Relaxed point defects in KGa2Mo6N9 (P-6)

Each is one defect in a periodic cell, named by the atoms that it adds and removes. Nearby atoms may have rearranged, and its site needn't be the most stable one. Unless it was free, the lattice is the bulk crystal's, which may come from another functional.

One interstitial He atom (Ga6HeK3Mo18N27), relaxed in r2SCAN with the lattice free:
55
Lattice="-7.5212 -4.3423 0 7.5212 -4.3423 0 0 0 9.9678" pbc="T T T"
Mo 0.856 -7.228 1.398
Mo -1.653 -5.815 1.397
Mo 3.361 -5.815 1.398
Mo -4.189 -4.349 1.398
Mo 0.826 -4.348 1.396
Mo 5.839 -4.348 1.397
Mo -1.651 -2.887 1.396
Mo 3.363 -2.886 1.397
Mo 0.853 -1.472 1.396
N -0.803 -7.277 2.647
N -3.317 -5.761 2.647
N 1.697 -5.758 2.646
N -5.882 -4.355 2.646
N -0.864 -4.353 2.645
N 4.149 -4.353 2.647
N -3.307 -2.936 2.646
N 1.703 -2.933 2.645
N -0.811 -1.42 2.645
Ga -2.492 -4.352 3.738
Ga 2.515 -4.343 3.738
Ga 0.005 -0.011 3.738
K 0.011 -5.798 4.978
He -5.005 -2.902 4.978
K -2.499 -1.455 4.978
K 2.517 -1.453 4.978
Ga -2.492 -4.352 6.218
Ga 2.515 -4.343 6.218
Ga 0.005 -0.011 6.218
N -0.803 -7.277 7.309
N -3.317 -5.761 7.309
N 1.697 -5.758 7.31
N -5.882 -4.355 7.31
N -0.864 -4.353 7.31
N 4.149 -4.353 7.309
N -3.307 -2.936 7.31
N 1.703 -2.933 7.31
N -0.811 -1.42 7.31
Mo 0.856 -7.228 8.558
Mo -1.653 -5.815 8.558
Mo 3.361 -5.815 8.558
Mo -4.189 -4.349 8.558
Mo 0.826 -4.348 8.56
Mo 5.839 -4.348 8.558
Mo -1.651 -2.887 8.56
Mo 3.363 -2.886 8.558
Mo 0.853 -1.472 8.56
N -0.813 -7.263 9.962
N -3.323 -5.777 9.962
N 1.692 -5.776 9.962
N -5.864 -4.35 9.962
N -0.849 -4.352 9.962
N 4.165 -4.351 9.962
N -3.321 -2.922 9.962
N 1.694 -2.921 9.962
N -0.817 -1.434 9.962
